Relaxed surfaces of SnZnIn2O6 (Ibca)

Miller indices refer to the conventional cell with roughly a = 10.0 Å, b = 10.0 Å, c = 10.0 Å. A slab's termination, or an adsorbate's site, needn't be the most stable one. Unless it was free, the lattice is the bulk crystal's, which may come from another functional.

A (121) slab (24 In, 72 O, 12 Sn and 12 Zn atoms), relaxed in r2SCAN with the first 47 atoms held:
120
Lattice="8.633 0 0 0.0221 14.1058 0 0 0 26.9633" pbc="T T F"
O 6.655 8.588 11.237
O 1.967 12.444 11.223
O 6.665 5.45 11.297
O 2.421 1.923 11.408
O 2.477 5.061 11.442
Zn 4.489 5.504 11.393
Zn 4.122 12.095 11.659
In 4.49 1.746 11.803
O 6.676 1.864 11.802
In 4.501 8.799 11.803
O 0.596 7.058 12.185
O 0.397 3.486 12.321
O 5.131 13.765 12.318
In 7.399 10.298 12.391
Sn 7.178 7.035 12.543
O 0.954 10.238 12.523
Sn 7.189 14.088 12.543
O 4.77 3.831 12.562
In 6.958 3.772 12.694
O 0.593 0.305 12.767
O 5.327 10.584 12.764
O 5.128 7.011 12.9
In 1.223 5.271 13.282
O 7.681 12.206 13.283
In 1.234 12.324 13.282
Zn 1.602 1.975 13.426
O 3.247 9.008 13.643
Zn 1.235 8.566 13.692
O 3.303 12.146 13.677
O 7.702 5.482 13.848
O 7.692 8.62 13.788
O 3.757 1.626 13.862
O 2.239 3.807 14.419
In 4.523 13.822 14.424
O 6.629 0.28 14.53
Sn 4.292 3.506 14.576
O 1.955 6.732 14.623
Sn 4.303 10.559 14.576
O 6.344 3.206 14.734
In 4.083 7.296 14.728
O 0.882 1.531 15.305
O 4.827 5.387 15.29
O 0.914 12.498 15.364
O 5.303 8.972 15.475
O 5.359 12.11 15.509
Zn 7.371 12.552 15.46
Zn 6.982 5.037 15.726
O 3.834 1.531 7.174
O 3.938 12.377 7.252
O 3.974 8.929 7.704
Zn 2.123 12.391 7.803
In 1.878 1.79 7.944
In 1.89 8.787 7.923
O 2.424 6.807 8.145
O 6.558 14.018 8.077
O 1.438 10.781 8.349
Sn 4.562 14.023 8.344
O 6.536 10.46 8.378
In 4.628 3.158 8.451
O 6.675 3.256 8.571
Sn 4.431 7.112 8.591
O 6.46 7.257 8.566
In 4.515 10.749 8.555
O 2.597 3.48 8.835
O 2.252 14.004 8.773
O 4.804 5.192 9.068
In 7.007 5.23 9.23
In 7.048 12.328 9.261
Zn 7.3 8.959 9.376
Zn 7.036 1.496 9.542
O 0.422 1.964 9.482
O 0.396 5.101 9.625
O 4.83 1.423 9.72
O 0.757 8.627 9.706
O 4.911 12.479 9.794
In 1.592 6.706 10.307
Sn 1.409 3.544 10.525
O 3.753 7.328 10.49
O 3.427 10.175 10.451
Sn 1.407 10.546 10.547
O 8.079 10.969 10.461
O 7.776 13.836 10.545
In 1.21 0.259 10.708
O 0.927 8.901 15.78
In 7.361 1.739 15.897
In 7.378 8.672 15.905
O 3.415 13.994 16.168
O 7.962 6.642 16.375
O 3.245 10.579 16.364
O 3.822 3.154 16.54
O 7.591 10.786 16.508
Sn 1.391 0.016 16.638
In 1.626 3.213 16.556
Sn 1.456 7.057 16.671
O 8.165 3.572 16.835
In 1.18 10.76 16.764
O 3.55 7.42 16.909
O 7.993 14.034 17.031
O 2.032 5.169 17.24
In 4.08 5.244 17.303
Zn 4.523 9.058 17.411
In 4.117 12.316 17.438
Zn 4.036 1.389 17.567
O 6.029 2.022 17.572
O 2.006 1.541 17.831
O 5.979 5.102 17.944
O 1.93 12.579 17.98
O 6.62 8.528 18.068
O 5.061 10.671 18.419
O 0.879 7.557 18.479
Sn 7.045 10.55 18.481
In 7.641 6.662 18.576
O 4.781 13.91 18.557
Sn 7.16 3.481 18.665
In 6.741 0.272 18.833
O 0.395 10.372 18.781
Zn 0.607 12.252 19.262
O 7.372 12.402 19.443
O 7.973 4.971 19.66
O 7.503 1.906 19.808
